Relaxed structures: F-43m LiZnN(110) on P-4m2 AlInP2(100) [zincblende (110)]

3 cells of LiZnN(110) on 2 of AlInP2(100), with [1-1-2] along [001]; the film is strained by −4.4% and −5.0% in the plane and +2.9% along its normal. The learned potential PET-MAD placed the film on the substrate, for up to three pairs of terminations. DFT then relaxed up to 6 Å on each side of the interface, with the rest of the substrate held and the rest of the film rigid, and the same atoms of each slab alone.

The interface (10 Al, 10 In, 39 Li, 39 N, 20 P and 39 Zn atoms), relaxed in r2SCAN+rVV10:
157
Lattice="0 5.688 0 -7.9992 0 0 0 0 56" pbc="T T F"
P -6.004 3.938 6.954
P -2.005 3.938 6.954
In -4.005 5.266 7.537
In -0.006 5.266 7.537
Al -5.999 2.82 9.043
Al -1.999 2.82 9.043
P -4 1.528 9.092
P 0 1.528 9.092
P -5.998 4.105 11.085
P -1.998 4.105 11.085
In -7.997 5.67 11.133
In -3.997 5.67 11.133
P -4 1.55 13.101
P 0 1.55 13.101
Al -5.999 2.844 13.101
Al -2 2.844 13.101
In -4 0 15.1
In 0 0 15.1
P -5.999 4.138 15.1
P -2 4.138 15.1
P -4 1.55 17.1
P 0 1.55 17.1
Al -5.999 2.844 17.1
Al -2 2.844 17.1
In -4 0 19.1
In 0 0 19.1
P -5.999 4.138 19.1
P -2 4.138 19.1
Al -2.079 2.802 21.043
P -4.071 1.502 21.143
P -0.044 1.565 21.061
Al -6.036 2.837 21.108
P -2.121 4.157 22.944
In -0.045 5.634 22.977
P -6.108 4.034 23.173
In -4.196 5.667 23.186
Al -1.952 2.831 24.904
P -0.1 1.312 25.097
Li -2.07 5.492 25.147
Al -6.23 2.763 25.236
P -4.034 1.582 25.253
N -1.817 3.956 26.319
Li -7.975 4.973 26.588
N -3.922 1.041 26.89
N -6.524 3.233 27.031
Li -3.542 3.228 27.118
Zn -0.621 2.807 27.429
Zn -5.737 1.417 27.582
Zn -2.464 5.455 27.613
Zn -5.655 4.341 28.425
Zn -0.461 0.462 28.912
N -3.703 4.149 29.033
N -6.37 0.431 29.134
Li -4.341 0.304 29.315
N -0.972 2.381 29.333
Zn -2.941 2.337 29.382
Li -7.035 2.403 29.39
Li -1.602 4.21 29.386
Li -7.005 5.052 30.743
Li -4.55 3.333 30.785
N -3.696 1.315 30.942
Li -1.597 1.277 30.985
N -1.033 5.122 31.046
Zn -5.727 1.309 31.064
N -6.393 3.189 31.061
Zn -0.364 3.242 31.127
Zn -3.021 5.094 31.073
Li -4.385 0.347 32.774
Zn -0.394 0.338 32.774
N -6.373 0.363 32.775
Li -7.051 2.244 32.774
Zn -3.061 2.234 32.774
N -1.04 2.259 32.775
Zn -5.727 4.13 32.774
Li -1.718 4.139 32.774
N -3.707 4.155 32.775
Zn -5.727 1.286 34.542
N -3.707 1.311 34.543
Li -1.718 1.296 34.542
N -6.373 3.207 34.543
Li -4.385 3.192 34.542
Zn -0.394 3.182 34.542
Li -7.051 5.088 34.542
Zn -3.061 5.078 34.542
N -1.04 5.103 34.543
Li -4.385 0.347 36.311
Zn -0.394 0.338 36.311
N -6.373 0.363 36.312
Li -7.051 2.244 36.311
Zn -3.061 2.234 36.311
N -1.04 2.259 36.312
Zn -5.727 4.13 36.311
Li -1.718 4.139 36.311
N -3.707 4.155 36.312
Zn -5.727 1.286 38.08
N -3.707 1.311 38.081
Li -1.718 1.296 38.08
N -6.373 3.207 38.081
Li -4.385 3.192 38.08
Zn -0.394 3.182 38.08
Li -7.051 5.088 38.08
Zn -3.061 5.078 38.08
N -1.04 5.103 38.081
Li -4.385 0.347 39.849
Zn -0.394 0.338 39.849
N -6.373 0.363 39.85
Li -7.051 2.244 39.849
Zn -3.061 2.234 39.849
N -1.04 2.259 39.85
Zn -5.727 4.13 39.849
Li -1.718 4.139 39.849
N -3.707 4.155 39.85
Zn -5.727 1.286 41.617
N -3.707 1.311 41.618
Li -1.718 1.296 41.617
N -6.373 3.207 41.618
Li -4.385 3.192 41.617
Zn -0.394 3.182 41.617
Li -7.051 5.088 41.617
Zn -3.061 5.078 41.617
N -1.04 5.103 41.618
Li -4.385 0.347 43.386
Zn -0.394 0.338 43.386
N -6.373 0.363 43.387
Li -7.051 2.244 43.386
Zn -3.061 2.234 43.386
N -1.04 2.259 43.387
Zn -5.727 4.13 43.386
Li -1.718 4.139 43.386
N -3.707 4.155 43.387
Zn -5.707 1.314 45.084
N -3.696 1.325 45.145
N -6.363 3.221 45.145
Zn -0.375 3.21 45.084
Zn -3.041 5.106 45.084
N -1.03 5.117 45.145
Li -1.703 1.316 45.22
Li -4.369 3.212 45.22
Li -7.036 5.108 45.22
Li -4.386 0.346 46.747
Li -7.052 2.242 46.747
Li -1.719 4.138 46.747
N -6.368 0.373 46.878
N -1.035 2.269 46.878
N -3.701 4.165 46.878
Zn -0.385 0.353 47.112
Zn -3.051 2.249 47.112
Zn -5.718 4.145 47.112
Zn -5.654 1.39 48.421
Zn -0.322 3.286 48.421
Zn -2.988 5.182 48.421
N -3.725 1.283 48.739
N -6.391 3.179 48.739
N -1.058 5.075 48.739
Li -1.817 1.15 49.392
Li -4.483 3.046 49.392
Li -7.15 4.942 49.392

The strained slab of F-43m LiZnN(110) alone (39 Li, 39 N and 39 Zn atoms), relaxed in r2SCAN+rVV10:
117
Lattice="0 5.688 0 -7.9992 0 0 0 0 35.84" pbc="T T F"
Li -1.901 1.107 6.602
Li -4.565 3.006 6.61
Li -7.234 4.897 6.6
N -3.822 1.228 7.238
N -6.489 3.123 7.237
N -1.156 5.019 7.236
Zn -5.75 1.338 7.573
Zn -0.417 3.234 7.574
Zn -3.083 5.131 7.574
Zn -0.482 0.298 8.878
Zn -3.148 2.193 8.882
Zn -5.816 4.09 8.88
N -6.468 0.313 9.111
N -1.135 2.209 9.111
N -3.802 4.105 9.11
Li -4.491 0.28 9.255
Li -7.157 2.176 9.256
Li -1.824 4.072 9.255
Li -1.803 1.254 10.77
Li -4.471 3.151 10.77
Li -7.137 5.046 10.77
Zn -5.806 1.258 10.933
N -3.798 1.264 10.854
N -6.465 3.159 10.854
Zn -0.473 3.154 10.933
Zn -3.14 5.05 10.933
N -1.132 5.055 10.854
N -6.473 0.303 12.624
Li -4.485 0.288 12.623
Zn -0.494 0.279 12.623
Li -7.151 2.184 12.623
Zn -3.16 2.175 12.623
N -1.14 2.199 12.624
Zn -5.827 4.071 12.623
N -3.807 4.095 12.624
Li -1.818 4.08 12.623
Zn -5.827 1.227 14.392
Li -1.818 1.236 14.392
N -3.807 1.251 14.393
N -6.473 3.147 14.393
Li -4.485 3.132 14.392
Zn -0.494 3.123 14.392
Li -7.151 5.028 14.392
Zn -3.16 5.019 14.392
N -1.14 5.043 14.393
N -6.473 0.303 16.162
Li -4.485 0.288 16.161
Zn -0.494 0.279 16.161
Li -7.151 2.184 16.161
Zn -3.16 2.175 16.161
N -1.14 2.199 16.162
Zn -5.827 4.071 16.161
N -3.807 4.095 16.162
Li -1.818 4.08 16.161
Zn -5.827 1.227 17.93
Li -1.818 1.236 17.93
N -3.807 1.251 17.93
N -6.473 3.147 17.93
Li -4.485 3.132 17.93
Zn -0.494 3.123 17.93
Li -7.151 5.028 17.93
Zn -3.16 5.019 17.93
N -1.14 5.043 17.93
N -6.473 0.303 19.699
Li -4.485 0.288 19.698
Zn -0.494 0.279 19.698
Li -7.151 2.184 19.698
Zn -3.16 2.175 19.698
N -1.14 2.199 19.699
Zn -5.827 4.071 19.698
N -3.807 4.095 19.699
Li -1.818 4.08 19.698
Zn -5.827 1.227 21.467
Li -1.818 1.236 21.467
N -3.807 1.251 21.468
N -6.473 3.147 21.468
Li -4.485 3.132 21.467
Zn -0.494 3.123 21.467
Li -7.151 5.028 21.467
Zn -3.16 5.019 21.467
N -1.14 5.043 21.468
N -6.473 0.303 23.237
Li -4.485 0.288 23.236
Zn -0.494 0.279 23.236
Li -7.151 2.184 23.236
Zn -3.16 2.175 23.236
N -1.14 2.199 23.237
Zn -5.827 4.071 23.236
N -3.807 4.095 23.237
Li -1.818 4.08 23.236
Zn -5.807 1.255 24.934
Zn -0.475 3.151 24.934
Zn -3.141 5.047 24.934
N -3.796 1.266 24.995
N -6.463 3.162 24.995
N -1.13 5.058 24.995
Li -1.803 1.257 25.069
Li -4.469 3.153 25.069
Li -7.136 5.049 25.069
Li -4.486 0.286 26.597
Li -7.152 2.183 26.597
Li -1.819 4.079 26.597
N -6.468 0.314 26.728
N -1.135 2.21 26.728
N -3.801 4.106 26.728
Zn -0.485 0.294 26.962
Zn -3.151 2.19 26.962
Zn -5.818 4.086 26.962
Zn -5.754 1.331 28.27
Zn -0.421 3.227 28.27
Zn -3.088 5.123 28.27
N -3.825 1.224 28.589
N -6.491 3.12 28.589
N -1.158 5.016 28.589
Li -1.917 1.091 29.242
Li -4.583 2.987 29.242
Li -7.25 4.883 29.242

The interface (10 Al, 10 In, 39 Li, 39 N, 20 P and 39 Zn atoms), relaxed in r2SCAN+rVV10:
157
Lattice="0 5.688 0 -7.9992 0 0 0 0 56" pbc="T T F"
P -4.002 1.447 6.808
P -0.003 1.447 6.808
Al -6.002 2.474 7.482
Al -2.002 2.474 7.482
In -7.998 0.021 8.933
In -3.998 0.021 8.933
P -5.999 4.163 9.1
P -2 4.163 9.1
P -7.998 1.526 11.02
P -3.999 1.526 11.02
Al -5.998 2.829 11.077
Al -1.998 2.829 11.077
In -4 0 13.049
In 0 0 13.049
P -5.999 4.138 13.049
P -2 4.138 13.049
P -4 1.55 15.049
P 0 1.55 15.049
Al -5.999 2.844 15.049
Al -2 2.844 15.049
In -4 0 17.049
In 0 0 17.049
P -5.999 4.138 17.049
P -2 4.138 17.049
P -4 1.55 19.048
P 0 1.55 19.048
Al -5.999 2.844 19.048
Al -2 2.844 19.048
P -1.958 4.163 20.975
In -4.002 5.625 21
In -0.001 0.058 21.11
P -6.039 4.131 21.095
P -3.95 1.553 22.907
Al -5.981 2.712 23.034
Al -2.024 2.952 22.976
P -0.035 1.54 23.206
P -2.115 4.296 24.891
In -4.197 0.125 24.954
P -5.831 3.906 25.07
In -7.884 5.426 25.074
Li -1.942 2.074 25.704
N -5.609 3.368 26.717
Zn -4.536 1.634 26.996
Li -3.267 3.751 27.098
Li -5.901 5.379 27.215
N -7.872 5.472 27.331
Zn -7.462 3.509 27.43
Zn -1.746 0.218 27.512
N -2.623 1.918 27.456
Zn -7.269 0.92 28.909
Li -5.8 2.768 29.012
Zn -1.846 2.813 28.987
N -5.26 0.884 29.052
Li -3.294 1.055 29.07
N -2.542 4.733 29.071
N -7.85 2.794 29.199
Li -0.538 4.685 29.196
Zn -4.457 4.818 29.319
Li -0.558 1.83 30.827
N -5.2 3.751 30.846
Li -5.995 5.683 30.834
Zn -4.58 1.823 30.884
N -2.566 1.857 30.88
Zn -7.22 3.722 30.898
Li -3.159 3.686 30.877
N -7.912 5.634 30.866
Zn -1.929 5.651 30.872
Zn -7.249 0.876 32.632
N -5.229 0.9 32.633
Li -3.24 0.885 32.632
N -7.895 2.796 32.633
Li -5.907 2.78 32.632
Zn -1.916 2.772 32.632
Zn -4.582 4.668 32.632
N -2.562 4.692 32.633
Li -0.574 4.676 32.632
Zn -4.582 1.823 34.401
N -2.562 1.848 34.402
Li -0.574 1.833 34.401
Zn -7.249 3.72 34.401
N -5.229 3.744 34.402
Li -3.24 3.728 34.401
N -7.895 5.64 34.402
Li -5.907 5.625 34.401
Zn -1.916 5.615 34.401
Zn -7.249 0.876 36.17
N -5.229 0.9 36.171
Li -3.24 0.885 36.17
N -7.895 2.796 36.171
Li -5.907 2.78 36.17
Zn -1.916 2.772 36.17
Zn -4.582 4.668 36.17
N -2.562 4.692 36.171
Li -0.574 4.676 36.17
Zn -4.582 1.823 37.938
N -2.562 1.848 37.939
Li -0.574 1.833 37.938
Zn -7.249 3.72 37.938
N -5.229 3.744 37.939
Li -3.24 3.728 37.938
N -7.895 5.64 37.939
Li -5.907 5.625 37.938
Zn -1.916 5.615 37.938
Zn -7.249 0.876 39.707
N -5.229 0.9 39.708
Li -3.24 0.885 39.707
N -7.895 2.796 39.708
Li -5.907 2.78 39.707
Zn -1.916 2.772 39.707
Zn -4.582 4.668 39.707
N -2.562 4.692 39.708
Li -0.574 4.676 39.707
Zn -4.582 1.823 41.476
N -2.562 1.848 41.477
Li -0.574 1.833 41.476
Zn -7.249 3.72 41.476
N -5.229 3.744 41.477
Li -3.24 3.728 41.476
N -7.895 5.64 41.477
Li -5.907 5.625 41.476
Zn -1.916 5.615 41.476
Zn -7.249 0.876 43.245
N -5.229 0.9 43.246
Li -3.24 0.885 43.245
N -7.895 2.796 43.246
Li -5.907 2.78 43.245
Zn -1.916 2.772 43.245
Zn -4.582 4.668 43.245
N -2.562 4.692 43.246
Li -0.574 4.676 43.245
Zn -4.563 1.851 44.943
Zn -7.229 3.747 44.943
Zn -1.897 5.643 44.943
N -2.552 1.862 45.004
N -5.218 3.758 45.004
N -7.885 5.654 45.004
Li -0.558 1.853 45.078
Li -3.225 3.749 45.078
Li -5.891 5.645 45.078
Li -3.241 0.883 46.606
Li -5.907 2.779 46.606
Li -0.575 4.675 46.606
N -5.223 0.91 46.737
N -7.89 2.806 46.737
N -2.557 4.702 46.737
Zn -7.24 0.89 46.971
Zn -1.907 2.786 46.971
Zn -4.573 4.682 46.971
Zn -1.843 0.031 48.279
Zn -4.51 1.927 48.279
Zn -7.176 3.823 48.279
N -2.58 1.82 48.598
N -5.247 3.716 48.598
N -7.913 5.612 48.598
Li -0.672 1.688 49.251
Li -3.339 3.583 49.251
Li -6.005 5.479 49.251
